Relaxed point defects in Pt5TaAl (P4/mmm)

Each is one defect in a periodic cell, named by the atoms that it adds and removes. Nearby atoms may have rearranged, and its site needn't be the most stable one. Unless it was free, the lattice is the bulk crystal's, which may come from another functional.

One Pt vacancy (Al8Pt39Ta8), relaxed in r2SCAN:
55
Lattice="0 -8.0025 6.918 -8.0025 0 6.918 -16.005 -16.005 13.836" pbc="T T T"
Al -4.001 -4.001 3.459
Al 0 -4.001 3.459
Al -4.001 0 3.459
Pt -1.997 -4.002 4.992
Pt -4.002 -1.997 4.992
Pt -8.003 -8.003 6.918
Pt -3.999 -8.003 6.918
Ta -5.999 -5.999 6.918
Ta -1.983 -6.019 6.918
Pt -8.003 -3.999 6.918
Pt -4.001 -4.001 6.918
Ta -6.019 -1.983 6.918
Pt -8.003 -10.002 8.839
Pt -4 -10 8.844
Pt -10.002 -8.003 8.839
Pt -6.003 -8.003 8.839
Pt -8.003 -6.003 8.839
Pt -10 -4 8.844
Al -12.004 -12.004 10.377
Al -8.003 -12.004 10.377
Al -12.004 -8.003 10.377
Al -8.003 -8.003 10.396
Pt -10 -12.003 11.91
Pt -6.005 -12.003 11.91
Pt -12.003 -10 11.91
Pt -12.003 -6.005 11.91
Pt -8.003 -9.969 11.977
Pt -9.969 -8.003 11.977
Pt -6.036 -8.003 11.977
Pt -8.003 -6.036 11.977
Pt -12.006 -16.005 13.836
Ta -14.022 -14.022 13.836
Ta -10.006 -14.001 13.836
Pt -16.005 -12.006 13.836
Pt -12.004 -12.004 13.836
Ta -14.001 -10.006 13.836
Ta -9.986 -9.986 13.836
Pt -16.005 -17.972 15.695
Pt -17.972 -16.005 15.695
Pt -14.038 -16.005 15.695
Pt -16.005 -14.038 15.695
Pt -12.005 -18.002 15.762
Pt -12.005 -14.008 15.762
Pt -18.002 -12.005 15.762
Pt -14.008 -12.005 15.762
Al -16.005 -16.005 17.276
Pt -14.008 -20.008 18.828
Pt -16.005 -18.004 18.833
Pt -18.004 -16.005 18.833
Pt -14.006 -16.005 18.833
Pt -20.008 -14.008 18.828
Pt -16.005 -14.006 18.833
Ta -18.009 -18.009 20.754
Pt -20.005 -22.01 22.68
Pt -22.01 -20.005 22.68
